Relaxed structures: Ia-3 AgSbF6(100) on R-3m AgInO2(01-12)

1 cell of AgSbF6(100) on 4 of AgInO2(01-12), with [001] along [4-1-3-1]; the film is strained by −2.9% and −3.4% in the plane and +3.2% along its normal. The learned potential PET-MAD placed the film on the substrate, for up to three pairs of terminations. DFT then relaxed up to 6 Å on each side of the interface, with the rest of the substrate held and the rest of the film rigid, and the same atoms of each slab alone.

The strained slab of Ia-3 AgSbF6(100) alone (16 Ag, 96 F and 16 Sb atoms), relaxed in r2SCAN+rVV10:
128
Lattice="6.5509 6.5816 0 -6.5509 6.5816 0 0 0 32" pbc="T T F"
Ag 3.342 4.461 6.665
Ag -0.941 7.83 6.684
F -0.834 10.118 6.925
F -1.575 4.036 7.025
F -3.281 8.761 6.975
F 3.95 8.172 7.095
F 1.051 3.738 7.356
F 5.415 6 7.413
F -3.005 6.287 7.416
F 1.347 8.467 7.392
F -0.071 6.083 7.751
F -5.471 7.463 7.845
F 1.35 11.403 7.811
F 2.474 6.115 7.879
Sb -0.398 4.335 8.434
Sb -3.738 7.641 8.5
Sb 2.774 7.889 8.508
Sb -0.381 11.218 8.465
F -1.954 7.975 9.118
F -2.159 10.851 9.083
F -0.672 2.618 9.17
F 3.033 9.617 9.221
F 2.279 2.544 9.546
F 0.159 9.73 9.503
F -1.729 5.088 9.567
F 4.102 7.149 9.657
F 0.796 4.752 9.858
F 1.555 7.48 9.914
F -4.07 6.53 9.992
F -0.074 12.308 9.976
Ag 2.838 4.48 10.979
Ag -0.634 1.187 11.105
Ag -3.437 4.521 11.141
Ag -0.445 7.982 11.078
F -0.796 3.346 12.05
F 3.19 8.934 12.037
F -2.57 8.159 12.056
F -1.601 10.722 12.059
F 1.412 1.842 12.411
F -1.073 5.911 12.423
F 3.464 6.377 12.413
F 0.962 10.454 12.415
F 1.33 4.771 12.897
F -3.983 6.014 12.903
F 1.061 7.514 12.889
F -0.191 12.863 12.908
Sb -0.441 4.496 13.519
Sb -3.729 7.791 13.515
Sb 2.833 7.791 13.512
Sb -0.447 11.085 13.521
F -2.216 4.228 14.133
F 4.608 8.057 14.126
F -0.702 9.309 14.136
F -3.473 9.566 14.133
F 0.199 3.082 14.615
F 4.692 5.13 14.624
F -2.317 7.17 14.621
F 2.2 9.203 14.614
F -0.081 5.647 14.986
F 2.469 6.639 14.977
F -4.885 7.423 14.976
F 0.705 11.454 14.985
Ag -0.448 1.202 15.991
Ag -3.721 4.498 15.989
Ag 2.822 4.497 15.987
Ag -0.449 7.788 15.992
F -1.601 4.14 17.008
F 3.981 8.159 17.005
F -3.361 8.934 16.986
F -0.796 9.928 16.998
F 0.962 3.872 17.363
F 5.478 5.911 17.372
F -3.087 6.377 17.362
F 1.412 8.424 17.36
F -5.489 7.514 17.838
F 1.33 11.353 17.846
F 2.568 6.014 17.851
F -0.191 6.282 17.857
Sb -0.447 4.504 18.469
Sb -3.718 7.791 18.46
Sb 2.822 7.791 18.463
Sb -0.441 11.077 18.468
F -0.702 2.727 19.084
F -1.943 8.057 19.074
F 3.078 9.566 19.082
F -2.215 10.81 19.082
F 2.2 2.622 19.563
F -1.858 5.129 19.573
F 4.234 7.17 19.57
F 0.199 9.663 19.564
F 0.705 4.872 19.933
F -4.082 6.639 19.926
F 1.666 7.423 19.924
F -0.081 12.229 19.934
Ag -0.483 7.479 20.83
Ag -3.93 4.499 20.9
Ag 2.855 4.706 20.857
Ag -0.404 1.199 20.992
F -2.455 8.159 21.988
F 3.119 9.071 22.04
F -1.69 10.709 22.015
F -0.695 3.241 22.101
F 3.449 6.522 22.312
F 1.481 1.781 22.447
F -1.041 5.776 22.408
F 0.907 10.481 22.496
F 0.984 7.58 22.737
F 1.44 4.733 22.785
F -3.909 6.049 22.841
F -0.215 12.791 22.886
Sb -0.274 4.44 23.529
Sb -3.572 7.824 23.486
Sb 2.709 7.857 23.459
Sb -0.594 11.023 23.527
F 4.494 8.154 24.074
F -2.029 4.11 24.206
F -0.758 9.292 24.199
F -3.409 9.554 24.157
F 0.307 2.982 24.624
F 4.586 5.206 24.58
F -2.218 7.068 24.568
F 2.157 9.293 24.587
F 0.017 5.621 24.941
F 2.438 6.675 24.875
F -4.678 7.334 25.028
F 0.492 11.496 25.084
Ag -0.417 0.707 25.296
Ag -3.767 4.991 25.255
